Relaxed point defects in Ac3SbAsTe2Cs (P2/m)

Each is one defect in a periodic cell, named by the atoms that it adds and removes. Nearby atoms may have rearranged, and its site needn't be the most stable one. Unless it was free, the lattice is the bulk crystal's, which may come from another functional.

Ac in place of one As atom (Ac19As5Cs6Sb6Te12, charge +6), loosely relaxed in r2SCAN+rVV10:
48
Lattice="8.2203 4.7384 -0.0027 -8.2203 9.4767 0.0027 5.4748 0 16.5966" pbc="T T T"
Ac -4.178 7.082 0.024
Ac 4.149 7.084 0.041
Ac -0.092 4.794 0.056
Ac -0.696 11.842 0.289
As -1.42 2.449 1.903
Sb 2.686 4.769 1.933
As -1.434 7.07 1.873
Sb -5.828 9.327 1.894
Sb 2.521 9.575 1.935
Ac -2.723 4.739 3.786
Ac -2.864 9.209 3.831
Ac 1.26 2.395 3.919
Ac 5.403 5.013 3.926
Ac 1.192 7.111 3.907
Ac 1.487 11.807 4.229
Te 4.214 2.346 5.366
Te -0.1 4.738 5.712
Te 8.131 4.731 5.689
Te 3.99 7.223 5.655
Te -0.206 9.482 5.654
Te -4.012 7.035 5.835
Cs 2.783 0.083 8.307
Cs 6.784 2.347 8.297
Cs 2.75 4.741 8.255
Cs 6.812 7.127 8.297
Cs -1.273 7.097 8.417
Cs 2.659 9.397 8.382
Te 5.525 4.74 10.885
Te 9.617 7.171 10.928
Te 5.496 9.427 10.948
Te -2.679 9.49 10.993
Te 1.415 11.759 10.981
Te 1.385 7.115 11.119
Ac 8.282 4.742 12.611
Ac 4.143 2.431 12.655
Ac 4.2 7.044 12.73
Ac 4.21 11.812 12.683
Ac 8.189 9.43 12.789
Ac -0.009 9.49 12.817
As 6.867 2.627 14.494
As 7.025 6.837 14.578
Sb 2.723 4.725 14.722
As 6.781 11.818 14.813
Sb 11.11 4.562 14.939
Sb 2.895 9.65 15.044
Ac 5.586 0.852 16.389
Ac 5.751 8.657 16.382
Ac 9.104 2.426 16.486

Ac in place of one As atom (Ac19As5Cs6Sb6Te12, charge +5, atomic moments summing to 0.3 μB), relaxed in r2SCAN+rVV10:
48
Lattice="8.2203 4.7384 -0.0027 -8.2203 9.4767 0.0027 5.4748 0 16.5966" pbc="T T T"
Ac -4.069 7.104 0
Ac 4.224 7.123 0.003
Ac -2.688 11.774 1.721
Sb 3.044 4.61 1.845
As -1.201 2.369 1.894
As -1.259 7.115 1.904
Sb -5.232 9.586 1.884
Sb 2.808 9.493 1.954
Ac -2.556 4.719 3.7
Ac 1.477 2.394 3.819
Ac 1.4 7.087 3.793
Ac 1.449 11.835 3.919
Ac 5.633 5.306 4.078
Ac -2.645 8.875 4.116
Te 4.656 2.369 5.084
Te 0.08 4.714 5.627
Te 8.396 4.788 5.693
Te 0.107 9.451 5.677
Te 4.034 7.355 5.768
Te 4.066 11.549 5.85
Cs 2.753 4.7 8.244
Cs 6.794 7.194 8.303
Cs -1.324 11.86 8.305
Cs -1.241 7.017 8.364
Cs 2.747 14.161 8.366
Cs 2.584 9.479 8.538
Te 5.392 4.772 10.867
Te 9.422 7.131 10.897
Te -2.747 9.448 10.877
Te 5.473 9.498 10.979
Te 1.393 7.056 11.089
Te 1.329 11.848 11.194
Ac 3.98 2.363 12.573
Ac 8.049 4.832 12.696
Ac 4.176 7.133 12.801
Ac -0.121 9.365 12.761
Ac 4.211 11.851 12.837
Ac 8.151 9.477 12.866
As 6.398 2.394 14.481
Sb 2.771 4.746 14.7
As 6.911 7.044 14.769
Sb 10.993 4.652 14.858
As 6.841 11.876 14.859
Sb 2.798 9.639 14.977
Ac 8.867 2.431 15.867
Ac 5.616 0.158 16.489
Ac 5.732 9.269 16.485
Ac 5.463 4.791 16.58

Ac in place of one Sb atom (Ac19As6Cs6Sb5Te12, charge +2), relaxed in r2SCAN+rVV10:
48
Lattice="8.2203 4.7384 -0.0027 -8.2203 9.4767 0.0027 5.4748 0 16.5966" pbc="T T T"
As -1.261 7.041 1.827
Sb 2.681 9.435 1.816
As -1.43 11.75 1.812
As -1.465 2.439 1.852
Sb 2.706 4.502 1.922
Ac -5.43 9.755 3.228
Ac 5.6 4.688 3.591
Ac -2.78 4.822 3.605
Ac 1.438 7.044 3.745
Ac -2.147 9.346 3.752
Ac 1.099 11.515 3.755
Ac 0.792 2.831 4.049
Te 4.071 2.306 5.413
Te -4.268 7.365 5.36
Te 8.397 4.699 5.504
Te 4.24 7.071 5.523
Te -0.297 5.117 5.841
Te 0.215 9.305 5.868
Cs 6.837 2.405 8.238
Cs 2.725 0.037 8.335
Cs 2.719 4.758 8.265
Cs 6.9 7.062 8.303
Cs 2.916 9.485 8.32
Cs -1.529 7.219 8.445
Te 5.497 4.708 10.863
Te 5.518 9.439 10.927
Te -2.781 9.536 10.909
Te 1.349 7.097 10.972
Te 9.589 7.103 10.997
Te 1.365 11.842 10.968
Ac 4.171 7.058 12.737
Ac 4.191 11.841 12.73
Ac 4.171 2.393 12.77
Ac 8.152 4.732 12.819
Ac -0.086 9.463 12.814
Ac 8.167 9.469 12.852
Sb 2.734 9.439 14.645
As 6.847 2.321 14.733
Sb 2.722 4.715 14.73
Sb 10.987 4.722 14.702
As 6.829 7.068 14.696
As 6.835 11.872 14.749
Ac 1.411 11.845 16.42
Ac 5.481 4.689 16.549
Ac 5.489 9.419 16.477
Ac 1.387 7.104 16.554
Ac 9.574 7.054 16.557
Ac -2.734 9.485 16.568

Ac in place of one Sb atom (Ac19As6Cs6Sb5Te12, charge +4), loosely relaxed in r2SCAN+rVV10:
48
Lattice="8.2203 4.7384 -0.0027 -8.2203 9.4767 0.0027 5.4748 0 16.5966" pbc="T T T"
Ac 0.056 4.605 0.005
As -1.281 7.019 1.828
Sb 2.761 9.371 1.819
As -1.324 11.788 1.782
As -0.887 2.214 2.084
Sb 2.691 4.418 2.064
Ac 2.111 1.035 2.628
Ac 5.659 4.655 3.627
Ac -2.741 4.804 3.648
Ac -2.394 9.33 3.627
Ac 1.25 11.557 3.725
Ac 1.396 7.099 3.761
Ac 0.827 3.112 4.723
Te 3.963 2.159 5.287
Te -4.211 7.262 5.347
Te 8.485 4.736 5.428
Te 4.259 7.022 5.483
Te 0.038 9.436 5.726
Te -0.482 5.486 6.037
Cs 6.806 2.422 8.217
Cs 2.882 9.448 8.244
Cs 2.725 4.787 8.318
Cs 6.868 7.073 8.326
Cs 2.799 14.145 8.312
Cs -1.517 7.458 8.603
Te 5.485 4.706 10.848
Te 5.531 9.394 10.895
Te 1.356 11.776 10.938
Te 9.601 7.046 10.97
Te 1.4 7.056 11.012
Te -2.796 9.585 11.031
Ac 8.145 4.68 12.745
Ac 4.187 11.766 12.656
Ac 4.141 2.44 12.767
Ac 4.192 7.033 12.76
Ac -0.045 9.42 12.811
Ac 8.188 9.42 12.819
Sb 10.968 4.718 14.61
As 6.888 6.982 14.737
Sb 2.771 9.408 14.668
As 6.86 11.766 14.698
As 6.907 2.249 14.837
Sb 2.72 4.674 14.823
Ac 5.443 14.035 16.333
Ac 1.513 11.857 16.36
Ac 9.49 6.972 16.507
Ac 5.524 9.356 16.47
Ac 1.348 7.107 16.559

Ac in place of one Sb atom (Ac19As6Cs6Sb5Te12, charge +6), loosely relaxed in r2SCAN+rVV10:
48
Lattice="8.2203 4.7384 -0.0027 -8.2203 9.4767 0.0027 5.4748 0 16.5966" pbc="T T T"
As -1.43 2.397 1.794
As -1.282 7.007 1.829
Sb 2.683 4.938 1.891
Sb 2.648 9.764 2.137
As -0.678 12.033 2.158
Ac -6.025 8.437 2.437
Te 3.765 1.703 3.151
Ac 5.645 4.772 3.524
Ac -1.991 9.317 3.563
Ac 0.842 2.798 3.784
Ac -2.707 4.831 3.751
Ac 1.464 7.065 3.947
Ac 1.121 11.202 4.805
Te -4.127 7.501 5.285
Te 8.512 4.764 5.398
Te 4.298 7.031 5.586
Te -0.148 4.947 5.878
Te -0.232 8.935 6.305
Cs 6.902 7.08 8.319
Cs 2.825 0.086 8.385
Cs 2.658 4.89 8.394
Cs 6.866 2.477 8.468
Cs 2.861 9.385 8.487
Cs -1.69 6.848 8.595
Te 5.439 4.809 10.909
Te 9.582 7.155 10.979
Te -2.677 9.486 10.968
Te 1.391 11.907 11.013
Te 1.329 7.159 11.067
Te 5.441 9.465 11.109
Ac 4.172 2.388 12.641
Ac 8.111 4.815 12.75
Ac 4.139 7.122 12.802
Ac 8.18 9.483 12.82
Ac 4.134 11.911 12.796
Ac -0.017 9.53 12.887
Sb 2.793 4.662 14.637
Sb 10.856 4.859 14.662
As 6.846 7.187 14.745
As 6.833 2.417 14.765
Sb 2.748 9.594 14.905
As -1.255 7.299 15.013
Ac 5.27 0.181 16.359
Ac 1.631 6.928 16.386
Ac 9.443 2.553 16.459
Ac 5.536 4.806 16.478
Ac 5.621 9.585 16.523
Ac 9.485 7.217 16.559

Ac in place of one Sb atom (Ac19As6Cs6Sb5Te12, charge -2), loosely relaxed in r2SCAN+rVV10:
48
Lattice="8.2203 4.7384 -0.0027 -8.2203 9.4767 0.0027 5.4748 0 16.5966" pbc="T T T"
Ac 0.013 4.709 0.001
Ac 4.095 7.097 0.006
As -1.41 2.409 1.885
Sb 2.734 4.707 1.905
As -1.299 7.076 1.87
Ac -5.453 9.518 1.923
Sb 2.726 9.479 1.891
As -1.352 11.838 1.879
Ac 5.568 4.702 3.681
Ac -2.713 4.788 3.686
Ac 1.351 7.096 3.747
Ac -2.509 9.45 3.725
Ac 1.239 11.771 3.825
Ac 1.161 2.487 3.874
Te 4.089 2.324 5.562
Te -4.111 7.141 5.625
Te 4.154 7.105 5.594
Te 8.198 4.73 5.725
Te -0.061 4.827 5.73
Te 0.03 9.442 5.74
Cs 6.833 2.369 8.29
Cs 2.731 4.747 8.291
Cs -1.415 7.121 8.348
Cs 6.86 7.107 8.288
Cs 2.775 9.469 8.317
Cs 2.735 14.208 8.31
Te 5.479 4.758 10.874
Te -2.71 9.471 10.911
Te 5.494 9.454 10.894
Te 1.342 7.111 11.028
Te 9.571 7.111 10.981
Te 1.342 11.826 11.013
Ac 4.19 2.372 12.79
Ac 4.17 7.113 12.816
Ac 4.184 11.833 12.814
Ac 8.125 4.734 12.891
Ac 8.124 9.47 12.901
Ac -0.089 9.48 12.984
As 6.799 2.417 14.652
Sb 2.748 4.707 14.674
Sb 10.967 4.75 14.665
As 6.821 7.099 14.713
Sb 2.786 9.469 14.662
As 6.814 11.81 14.686
Ac 9.641 2.413 16.531
Ac 1.425 7.048 16.536
Ac 13.638 4.743 16.577
Ac 5.476 9.503 16.594

Ac in place of one Sb atom (Ac19As6Cs6Sb5Te12, charge +3, atomic moments summing to 0.3 μB), loosely relaxed in r2SCAN+rVV10:
48
Lattice="8.2203 4.7384 -0.0027 -8.2203 9.4767 0.0027 5.4748 0 16.5966" pbc="T T T"
Ac 0.054 4.599 0.018
As -1.282 7.017 1.828
Sb 2.774 9.374 1.812
As -1.34 11.773 1.789
As -0.91 2.227 2.077
Sb 2.7 4.444 2.056
Ac 2.139 1.013 2.636
Ac 5.667 4.644 3.612
Ac -2.429 9.345 3.608
Ac -2.733 4.793 3.654
Ac 1.253 11.588 3.689
Ac 1.39 7.116 3.76
Ac 0.86 3.101 4.692
Te 3.989 2.177 5.33
Te 8.47 4.735 5.447
Te -4.196 7.224 5.376
Te 4.256 7.014 5.489
Te 0.031 9.449 5.696
Te -0.451 5.462 6.031
Cs 6.813 2.428 8.194
Cs 2.861 9.437 8.226
Cs 2.732 4.774 8.311
Cs 6.871 7.072 8.317
Cs -5.426 9.411 8.297
Cs -1.54 7.46 8.559
Te 5.494 4.694 10.856
Te 5.523 9.399 10.889
Te 1.359 11.781 10.929
Te 9.603 7.046 10.976
Te 1.385 7.058 11.001
Te -2.804 9.591 11.006
Ac 4.19 11.779 12.667
Ac 4.151 2.427 12.801
Ac 8.151 4.665 12.775
Ac 4.187 7.027 12.758
Ac -0.06 9.431 12.812
Ac 8.184 9.418 12.827
Sb 10.979 4.705 14.64
Sb 2.774 9.407 14.643
As 6.884 6.99 14.736
As 6.853 11.769 14.687
As 6.893 2.269 14.795
Sb 2.712 4.694 14.83
Ac 1.517 11.825 16.401
Ac 5.461 14.015 16.392
Ac 9.501 6.972 16.511
Ac 5.515 9.364 16.485
Ac 1.335 7.148 16.587

Ac in place of one Sb atom (Ac19As6Cs6Sb5Te12, charge +5, atomic moments summing to 0.3 μB), relaxed in r2SCAN+rVV10:
48
Lattice="8.2203 4.7384 -0.0027 -8.2203 9.4767 0.0027 5.4748 0 16.5966" pbc="T T T"
As -1.295 7.017 1.836
Sb 2.75 9.382 1.842
As -1.306 11.798 1.789
As -0.832 2.204 2.108
Sb 2.702 4.402 2.071
Ac 2.084 1.043 2.606
Ac 5.679 4.657 3.645
Ac -2.34 9.334 3.649
Ac -2.736 4.795 3.66
Ac 1.395 7.085 3.772
Ac 1.223 11.528 3.771
Ac 0.862 3.137 4.722
Te 3.965 2.13 5.248
Te -4.208 7.28 5.301
Te 8.53 4.756 5.419
Te 4.244 7.011 5.479
Te 0.039 9.408 5.776
Te -0.495 5.469 6.065
Cs 6.795 2.436 8.224
Cs 2.719 4.786 8.328
Cs 6.862 7.059 8.326
Cs -5.41 9.399 8.319
Cs 2.889 9.444 8.251
Cs -1.558 7.462 8.599
Te 5.472 4.722 10.85
Te 5.534 9.394 10.898
Te 1.352 11.781 10.946
Te 9.598 7.048 10.966
Te 1.387 7.058 11
Te -2.784 9.575 11.052
Ac 4.178 11.759 12.646
Ac 4.135 2.448 12.736
Ac 8.133 4.687 12.72
Ac 4.174 7.049 12.743
Ac -0.036 9.42 12.816
Ac 8.188 9.425 12.797
Sb 10.956 4.742 14.573
As 6.875 6.982 14.738
Sb 2.754 9.414 14.706
As 6.869 11.777 14.736
Sb 2.731 4.656 14.806
As 6.921 2.241 14.875
Ac 1.533 11.917 16.338
Ac 5.398 14.048 16.305
Ac 1.386 7.032 16.516
Ac 9.446 6.982 16.482
Ac 5.522 9.365 16.465
Ac 5.537 4.607 16.592

Ac in place of one Cs atom (Ac19As6Cs5Sb6Te12, charge +2), relaxed in r2SCAN+rVV10:
48
Lattice="8.2203 4.7384 -0.0027 -8.2203 9.4767 0.0027 5.4748 0 16.5966" pbc="T T T"
Ac -4.11 7.086 0.009
Ac 0.02 9.468 0.009
As -1.355 2.367 1.888
Sb 2.735 4.753 1.947
As -1.31 7.07 1.921
Sb -5.508 9.486 1.879
As -1.348 11.887 1.877
Sb 2.728 9.45 1.98
Ac -2.655 4.743 3.745
Ac 5.569 4.734 3.746
Ac -2.672 9.483 3.704
Ac 1.311 2.359 3.83
Ac 1.292 11.886 3.837
Ac 1.319 7.07 3.891
Te 4.128 2.369 5.579
Te -4.099 7.115 5.563
Te -0.004 9.478 5.641
Te -0.097 4.599 5.924
Te 8.133 4.887 5.946
Te 4.323 7.12 5.871
Cs 2.738 4.736 8.296
Ac 6.845 7.106 8.284
Cs -1.376 7.24 8.285
Cs -5.367 9.397 8.281
Cs 2.621 9.558 8.297
Cs -1.362 11.715 8.29
Te 5.574 4.878 10.646
Te 5.568 9.328 10.631
Te 9.384 7.094 10.717
Te -2.737 9.475 10.948
Te 1.349 7.11 11.005
Te 1.358 11.842 11.023
Ac 4.155 2.409 12.686
Ac 4.168 7.115 12.747
Ac 4.186 11.805 12.745
Ac 8.131 4.737 12.833
Ac 8.133 9.479 12.83
Ac -0.068 9.472 12.882
Sb 2.745 4.725 14.63
Sb 10.975 4.767 14.597
As 6.79 2.404 14.661
As 6.832 7.109 14.692
Sb 2.771 9.463 14.703
As 6.827 11.802 14.703
Ac 5.462 0.01 16.572
Ac 9.587 2.389 16.567
Ac 5.476 4.74 16.585
Ac 9.588 7.11 16.586

Te in place of one As atom (Ac36As11Cs12Sb12Te25, charge +1), relaxed in r2SCAN+rVV10:
96
Lattice="8.2203 -14.2151 -0.0027 8.2203 14.2151 -0.0027 -2.7455 0 16.5993" pbc="T T T"
As 6.861 -11.846 1.851
As 6.865 -7.111 1.854
Sb 2.729 -4.74 1.891
Sb 10.95 -4.739 1.888
As 6.861 -2.372 1.862
Sb 2.733 -0.006 1.895
Sb 10.946 0.006 1.901
Te 6.864 2.368 1.857
Sb 2.733 4.744 1.894
Sb 10.945 4.731 1.901
As 6.861 7.109 1.862
As 6.864 11.848 1.852
Ac 5.569 -9.474 3.708
Ac 5.55 -4.766 3.711
Ac 13.79 -0.004 3.705
Ac 5.549 9.503 3.71
Ac 9.51 -7.095 3.8
Ac 1.288 -2.381 3.802
Ac 9.523 -2.374 3.797
Ac 5.493 -0.125 3.795
Ac 1.301 2.369 3.794
Ac 5.491 4.865 3.797
Ac 9.521 7.11 3.796
Ac 9.656 2.368 3.904
Te 4.114 -7.123 5.574
Te 4.088 -2.439 5.63
Te 12.337 -2.356 5.571
Te 4.139 2.369 5.554
Te 12.417 2.368 5.636
Te 4.088 7.179 5.635
Te 8.217 -9.475 5.674
Te 8.2 -4.731 5.678
Te -0.006 -0.001 5.675
Te 8.204 0.003 5.673
Te 8.202 4.733 5.675
Te 8.2 9.469 5.676
Cs 6.884 -11.847 8.301
Cs 6.847 -7.112 8.276
Cs 2.722 -4.766 8.297
Cs 10.944 -4.713 8.29
Cs 6.85 -2.367 8.294
Cs 2.739 0.005 8.295
Cs 10.953 -0.004 8.288
Cs 6.841 2.367 8.296
Cs 2.74 4.735 8.294
Cs 10.953 4.742 8.29
Cs 6.849 7.109 8.296
Cs 6.848 11.849 8.277
Te 5.487 -9.481 10.883
Te 5.489 -4.741 10.884
Te 5.485 0.004 10.882
Te 13.704 0.001 10.882
Te 5.488 4.73 10.881
Te 5.489 9.481 10.881
Te 9.581 -7.119 10.971
Te 1.36 -2.362 10.976
Te 9.57 -2.365 10.999
Te 1.369 2.369 11.006
Te 9.556 2.369 10.967
Te 9.571 7.103 10.996
Ac 12.376 2.368 12.75
Ac 4.17 7.11 12.746
Ac 8.14 -9.468 12.841
Ac 4.175 -7.11 12.769
Ac 8.147 -4.754 12.846
Ac 4.17 -2.373 12.75
Ac 12.395 -2.368 12.767
Ac -0.08 -0.01 12.844
Ac 8.144 0.004 12.843
Ac 4.182 2.369 12.783
Ac 8.145 4.734 12.841
Ac 8.147 9.489 12.845
As 6.805 -11.846 14.705
As 6.833 -7.112 14.723
Sb 2.747 -4.738 14.687
Sb 10.968 -4.741 14.683
As 6.841 -2.393 14.706
Sb 2.747 -0.002 14.694
Sb 10.961 0.002 14.686
As 6.827 2.37 14.732
Sb 2.746 4.74 14.691
Sb 10.962 4.735 14.684
As 6.841 7.129 14.705
As 6.833 11.849 14.723
Ac 5.534 -0.117 16.509
Ac 1.231 2.369 16.498
Ac 5.531 4.854 16.509
Ac 5.464 -9.473 16.587
Ac 1.372 -7.106 16.59
Ac 5.478 -4.758 16.585
Ac 1.366 -2.371 16.588
Ac 9.592 -2.374 16.587
Ac 13.685 -0.005 16.585
Ac 9.575 2.369 16.585
Ac 1.367 7.109 16.588
Ac 5.477 9.495 16.583

As in place of one Te atom (Ac36As13Cs12Sb12Te23, charge -1), relaxed in r2SCAN+rVV10:
96
Lattice="8.2203 -14.2151 -0.0027 8.2203 14.2151 -0.0027 -2.7455 0 16.5993" pbc="T T T"
Ac 4.103 -7.092 0.045
Ac 8.216 -4.74 0.037
Ac 4.107 -2.368 0.046
Ac 8.232 0.001 0.043
Ac 4.107 2.371 0.046
Ac 8.217 4.742 0.037
Ac 4.103 7.094 0.045
Ac 8.215 -9.49 0.056
Ac 12.344 -2.363 0.054
Ac -0.01 0.001 0.066
Ac 12.344 2.365 0.053
Ac 8.215 9.493 0.056
As 6.847 -11.826 1.882
As 6.861 -7.105 1.903
Sb 10.948 -4.74 1.938
As 6.866 -2.371 1.901
Sb 2.748 0.002 1.92
As 6.866 2.373 1.901
Sb 10.948 4.743 1.938
As 6.861 7.107 1.903
As 6.847 11.828 1.882
Sb 2.72 -4.715 1.951
Sb 10.967 0.001 1.951
Sb 2.72 4.718 1.952
Ac 5.556 -9.482 3.761
Ac 9.518 -7.124 3.843
Ac 5.545 -4.731 3.756
Ac 9.526 -2.364 3.845
Ac 5.549 0.002 3.758
Ac 9.526 2.368 3.845
Ac 5.545 4.734 3.756
Ac 9.519 7.127 3.844
Ac 5.556 9.485 3.761
Ac 1.245 -2.262 3.94
Ac 13.875 0.002 3.85
Ac 1.246 2.265 3.94
As -0.018 0.002 5.496
Te 4.118 -7.104 5.624
Te 4.142 -2.369 5.638
Te 12.323 -2.385 5.639
Te 4.142 2.372 5.638
Te 12.324 2.389 5.64
Te 4.118 7.107 5.624
Te 8.197 -9.462 5.741
Te 8.205 -4.74 5.721
Te 8.207 0.003 5.729
Te 8.206 4.743 5.721
Te 8.197 9.464 5.741
Cs 6.911 -11.97 8.221
Cs 2.612 0.001 8.222
Cs 6.91 11.972 8.221
Cs 6.844 -7.107 8.326
Cs 2.736 -4.737 8.33
Cs 10.955 -4.743 8.328
Cs 6.849 -2.368 8.328
Cs 10.953 0.001 8.332
Cs 6.849 2.371 8.328
Cs 2.737 4.739 8.33
Cs 10.955 4.745 8.328
Cs 6.844 7.109 8.326
Te 5.499 -9.495 10.913
Te 5.49 -4.742 10.938
Te 5.475 0.001 10.913
Te 13.708 0 10.939
Te 5.49 4.742 10.938
Te 5.499 9.496 10.913
Te 9.573 -7.107 11.035
Te 1.351 -2.366 11.038
Te 9.566 -2.371 11.037
Te 1.352 2.368 11.038
Te 9.565 2.373 11.037
Te 9.572 7.108 11.035
Ac 4.177 -7.12 12.819
Ac 4.171 -2.365 12.819
Ac 12.393 -2.371 12.821
Ac 4.171 2.366 12.819
Ac 12.392 2.372 12.821
Ac 4.177 7.121 12.819
Ac 8.139 -9.481 12.91
Ac 8.141 -4.739 12.92
Ac -0.079 0.001 12.923
Ac 8.132 0.001 12.91
Ac 8.141 4.741 12.92
Ac 8.139 9.483 12.91
Sb 2.749 -4.74 14.722
Sb 10.963 -4.743 14.73
Sb 2.755 0.001 14.732
Sb 10.964 0.001 14.725
Sb 2.749 4.742 14.723
Sb 10.963 4.745 14.73
As 6.827 -11.846 14.767
As 6.827 -7.109 14.762
As 6.827 -2.37 14.762
As 6.827 2.372 14.763
As 6.827 7.112 14.762
As 6.827 11.848 14.767

Sb in place of one Te atom (Ac36As12Cs12Sb13Te23, charge -1), relaxed in r2SCAN+rVV10:
96
Lattice="8.2203 -14.2151 -0.0027 8.2203 14.2151 -0.0027 -2.7455 0 16.5993" pbc="T T T"
Ac 8.217 -9.488 0.037
Ac 4.105 -7.103 0.034
Ac 8.221 -4.738 0.025
Ac 4.103 -2.366 0.039
Ac 12.34 -2.368 0.04
Ac 8.227 0.001 0.027
Ac 4.102 2.367 0.038
Ac 12.34 2.369 0.04
Ac 8.221 4.739 0.025
Ac 4.105 7.104 0.034
Ac 8.217 9.489 0.037
Ac -0.002 0.001 0.056
As 6.851 -11.828 1.871
As 6.866 -7.108 1.884
Sb 2.726 -4.731 1.929
Sb 10.947 -4.736 1.921
As 6.864 -2.372 1.883
Sb 2.741 0.001 1.921
Sb 10.953 0.001 1.928
As 6.864 2.373 1.882
Sb 2.726 4.733 1.928
Sb 10.948 4.738 1.921
As 6.866 7.109 1.884
As 6.851 11.829 1.872
Ac 5.551 -9.482 3.748
Ac 5.55 -4.738 3.741
Ac 5.549 0.001 3.746
Ac 5.55 4.74 3.74
Ac 5.551 9.483 3.748
Ac 9.523 -7.11 3.828
Ac 9.521 -2.368 3.829
Ac 13.809 0.002 3.8
Ac 9.521 2.37 3.828
Ac 9.523 7.112 3.829
Ac 1.284 -2.327 3.893
Ac 1.284 2.33 3.891
Te 4.118 -7.103 5.614
Te 4.15 -2.375 5.617
Te 12.317 -2.388 5.615
Te 4.151 2.377 5.616
Te 12.316 2.391 5.615
Te 4.118 7.104 5.613
Te 8.199 -9.45 5.717
Te 8.205 -4.738 5.707
Sb -0.015 0.001 5.695
Te 8.21 0.002 5.712
Te 8.205 4.74 5.707
Te 8.199 9.453 5.716
Cs 6.849 -11.854 8.287
Cs 6.839 -7.097 8.32
Cs 2.73 -4.721 8.313
Cs 10.953 -4.748 8.317
Cs 6.858 -2.368 8.321
Cs 2.732 0.001 8.287
Cs 10.975 0.001 8.311
Cs 6.857 2.37 8.321
Cs 2.73 4.722 8.313
Cs 10.952 4.749 8.317
Cs 6.838 7.098 8.32
Cs 6.85 11.854 8.286
Te 5.487 -9.474 10.922
Te 5.487 -4.738 10.919
Te 5.496 0 10.92
Te 13.707 0.001 10.932
Te 5.488 4.738 10.92
Te 5.487 9.474 10.922
Te 9.572 -7.111 11.023
Te 1.353 -2.369 11.04
Te 9.574 -2.369 11.026
Te 1.353 2.369 11.04
Te 9.574 2.369 11.024
Te 9.572 7.111 11.023
Ac 4.174 -7.107 12.812
Ac 4.177 -2.367 12.812
Ac 12.396 -2.373 12.813
Ac 4.176 2.367 12.812
Ac 12.396 2.374 12.812
Ac 4.174 7.108 12.812
Ac 8.136 -9.478 12.903
Ac 8.139 -4.739 12.902
Ac -0.082 0 12.911
Ac 8.141 0 12.904
Ac 8.139 4.739 12.901
Ac 8.136 9.478 12.903
Sb 2.746 -4.738 14.718
Sb 10.962 -4.743 14.716
Sb 2.75 0 14.72
Sb 10.97 0.001 14.721
Sb 2.746 4.738 14.718
Sb 10.962 4.744 14.715
As 6.828 -11.845 14.757
As 6.828 -7.105 14.751
As 6.832 -2.371 14.751
As 6.832 2.372 14.751
As 6.829 7.106 14.751
As 6.829 11.846 14.757
